Relaxed structures: P-3m1 Ge2As2Te5(0001) on R3m MoS2(0001)

4 cells of Ge2As2Te5(0001) on 7 of MoS2(0001), with [1-210] along [41-50]; the film is strained by +2.2% and +2.2% in the plane and −1.9% along its normal. The learned potential PET-MAD placed the film on the substrate, for up to three pairs of terminations. DFT then relaxed up to 6 Å on each side of the interface, with the rest of the substrate held and the rest of the film rigid, and the same atoms of each slab alone.

The interface (16 As, 16 Ge, 28 Mo, 56 S and 40 Te atoms), relaxed in r2SCAN+rVV10:
156
Lattice="-1.5888 8.2555 0 -6.3551 -5.5037 0 0 0 69.12" pbc="T T F"
S -6.357 -1.825 7.03
S -3.18 -1.825 7.03
S -4.768 0.927 7.03
S -1.591 0.926 7.03
S -6.357 3.678 7.03
S -3.18 3.678 7.03
S -1.591 6.43 7.03
Mo -4.769 -2.743 8.585
Mo -6.358 0.008 8.585
Mo -3.18 0.008 8.585
Mo -0.003 0.009 8.585
Mo -4.769 2.76 8.585
Mo -1.591 2.76 8.585
Mo -3.18 5.512 8.585
S -6.357 -1.824 10.138
S -3.18 -1.824 10.138
S -4.768 0.928 10.138
S -1.591 0.928 10.138
S -6.357 3.679 10.138
S -3.179 3.679 10.138
S -1.591 6.431 10.138
S -4.766 -2.752 13.173
S -6.355 0 13.173
S -3.178 0 13.173
S 0 0 13.173
S -4.766 2.752 13.173
S -1.589 2.752 13.173
S -3.178 5.504 13.173
Mo -6.355 -3.669 14.728
Mo -4.766 -0.917 14.728
Mo -1.589 -0.917 14.728
Mo -6.355 1.835 14.728
Mo -3.178 1.835 14.728
Mo -4.766 4.586 14.728
Mo -1.589 4.586 14.728
S -4.766 -2.752 16.283
S -6.355 0 16.283
S -3.178 0 16.283
S 0 0 16.283
S -4.766 2.752 16.283
S -1.589 2.752 16.283
S -3.178 5.504 16.283
S -6.355 -3.669 19.376
S -4.766 -0.917 19.376
S -1.589 -0.917 19.376
S -6.355 1.835 19.376
S -3.178 1.835 19.376
S -4.766 4.586 19.376
S -1.589 4.586 19.376
Mo -6.355 -1.835 20.93
Mo -3.178 -1.835 20.93
Mo -4.766 0.917 20.93
Mo -1.589 0.917 20.93
Mo -6.355 3.669 20.93
Mo -3.178 3.669 20.93
Mo -1.589 6.421 20.93
S -6.355 -3.669 22.485
S -4.766 -0.917 22.485
S -1.589 -0.917 22.485
S -6.355 1.835 22.485
S -3.178 1.835 22.485
S -4.766 4.586 22.485
S -1.589 4.586 22.485
S -6.358 -1.837 25.535
S -3.175 -1.839 25.542
S -4.767 0.912 25.545
S -1.591 0.907 25.534
S -6.352 3.665 25.536
S -3.183 3.666 25.541
S -1.59 6.41 25.541
Mo -4.768 -2.755 27.087
Mo -6.357 -0.007 27.096
Mo -3.178 -0.007 27.096
Mo -7.941 2.744 27.085
Mo -4.768 2.746 27.096
Mo -1.593 2.743 27.085
Mo -3.179 5.497 27.1
S -6.366 -1.846 28.637
S -1.579 0.908 28.634
S -6.358 3.674 28.638
S -3.182 -1.839 28.654
S -4.767 0.911 28.657
S -3.177 3.658 28.653
S -1.587 6.418 28.653
Te -5.457 -1.41 32.099
Te -2.344 1.368 32.097
Te -6.287 2.654 32.083
Te -3.113 5.48 32.082
As -3.826 -3.093 33.607
As -0.631 -0.434 33.593
As -4.647 0.991 33.599
As -1.479 3.701 33.594
Te -6.306 -3.719 35.412
Te -3.12 -0.993 35.421
Te -7.105 0.419 35.413
Te -3.894 3.151 35.419
Ge -5.465 -1.38 37.113
Ge -2.287 1.372 37.113
Ge -6.259 2.748 37.113
Ge -3.082 5.5 37.113
Te -3.887 -3.2 38.859
Te -0.709 -0.448 38.859
Te -4.681 0.927 38.859
Te -1.504 3.679 38.859
Ge -6.258 -3.674 40.604
Ge -3.08 -0.922 40.604
Ge -7.052 0.454 40.604
Ge -3.875 3.206 40.604
Te -5.473 -1.369 42.273
Te -2.295 1.383 42.273
Te -6.267 2.759 42.273
Te -3.09 5.511 42.273
As -3.871 -3.216 44.113
As -0.694 -0.464 44.113
As -4.666 0.912 44.113
As -1.488 3.663 44.113
Te -6.264 -3.664 45.601
Te -3.087 -0.912 45.601
Te -7.059 0.464 45.601
Te -3.881 3.215 45.601
Te -5.472 -1.369 48.681
Te -2.295 1.383 48.681
Te -6.266 2.759 48.681
Te -3.089 5.511 48.681
As -3.877 -3.218 50.167
As -0.699 -0.466 50.167
As -4.671 0.91 50.167
As -1.493 3.662 50.167
Te -6.268 -3.661 52.007
Te -3.091 -0.909 52.007
Te -7.063 0.467 52.007
Te -3.885 3.219 52.007
Ge -5.465 -1.38 53.673
Ge -2.287 1.372 53.673
Ge -6.259 2.748 53.673
Ge -3.082 5.5 53.673
Te -3.887 -3.2 55.419
Te -0.709 -0.448 55.419
Te -4.681 0.927 55.419
Te -1.504 3.679 55.419
Ge -6.258 -3.674 57.165
Ge -3.08 -0.922 57.165
Ge -7.052 0.454 57.165
Ge -3.875 3.206 57.165
Te -5.476 -1.359 58.827
Te -2.298 1.393 58.827
Te -6.27 2.769 58.827
Te -3.092 5.52 58.827
As -3.872 -3.22 60.621
As -0.694 -0.469 60.621
As -4.666 0.907 60.621
As -1.488 3.659 60.621
Te -6.27 -3.657 62.139
Te -3.092 -0.906 62.139
Te -7.064 0.47 62.139
Te -3.887 3.222 62.139

The strained slab of P-3m1 Ge2As2Te5(0001) alone (16 As, 16 Ge and 40 Te atoms), relaxed in r2SCAN+rVV10:
72
Lattice="-1.5888 8.2555 0 -6.3551 -5.5037 0 0 0 43.2" pbc="T T F"
Te -5.496 -1.433 6.552
Te -2.32 1.321 6.553
Te -6.292 2.695 6.553
Te -3.114 5.448 6.553
As -3.84 -3.143 8.056
As -0.661 -0.397 8.056
As -4.635 0.984 8.056
As -1.456 3.73 8.055
Te -6.305 -3.744 9.878
Te -3.127 -0.993 9.878
Te -7.1 0.384 9.877
Te -3.921 3.134 9.878
Ge -5.471 -1.394 11.576
Ge -2.293 1.358 11.576
Ge -6.265 2.734 11.576
Ge -3.087 5.486 11.576
Te -3.893 -3.215 13.322
Te -0.715 -0.463 13.322
Te -4.687 0.913 13.322
Te -1.509 3.665 13.322
Ge -6.263 -3.688 15.068
Ge -3.086 -0.936 15.068
Ge -7.058 0.44 15.068
Ge -3.88 3.192 15.068
Te -5.479 -1.383 16.737
Te -2.301 1.369 16.737
Te -6.273 2.745 16.737
Te -3.095 5.497 16.737
As -3.877 -3.231 18.576
As -0.7 -0.479 18.576
As -4.671 0.897 18.576
As -1.494 3.649 18.576
Te -6.27 -3.679 20.064
Te -3.092 -0.927 20.064
Te -7.064 0.449 20.064
Te -3.887 3.201 20.064
Te -5.478 -1.383 23.144
Te -2.3 1.369 23.144
Te -6.272 2.745 23.144
Te -3.095 5.497 23.144
As -3.882 -3.232 24.63
As -0.705 -0.48 24.63
As -4.677 0.895 24.63
As -1.499 3.647 24.63
Te -6.274 -3.675 26.471
Te -3.096 -0.923 26.471
Te -7.069 0.453 26.471
Te -3.891 3.205 26.471
Ge -5.471 -1.394 28.137
Ge -2.293 1.358 28.137
Ge -6.265 2.734 28.137
Ge -3.087 5.486 28.137
Te -3.893 -3.215 29.883
Te -0.715 -0.463 29.883
Te -4.687 0.913 29.883
Te -1.509 3.665 29.883
Ge -6.263 -3.688 31.628
Ge -3.086 -0.936 31.628
Ge -7.058 0.44 31.628
Ge -3.88 3.192 31.628
Te -5.481 -1.374 33.291
Te -2.304 1.378 33.291
Te -6.276 2.754 33.291
Te -3.098 5.506 33.291
As -3.877 -3.235 35.085
As -0.7 -0.483 35.085
As -4.672 0.893 35.085
As -1.494 3.645 35.085
Te -6.276 -3.672 36.602
Te -3.098 -0.92 36.602
Te -7.07 0.456 36.602
Te -3.893 3.208 36.602
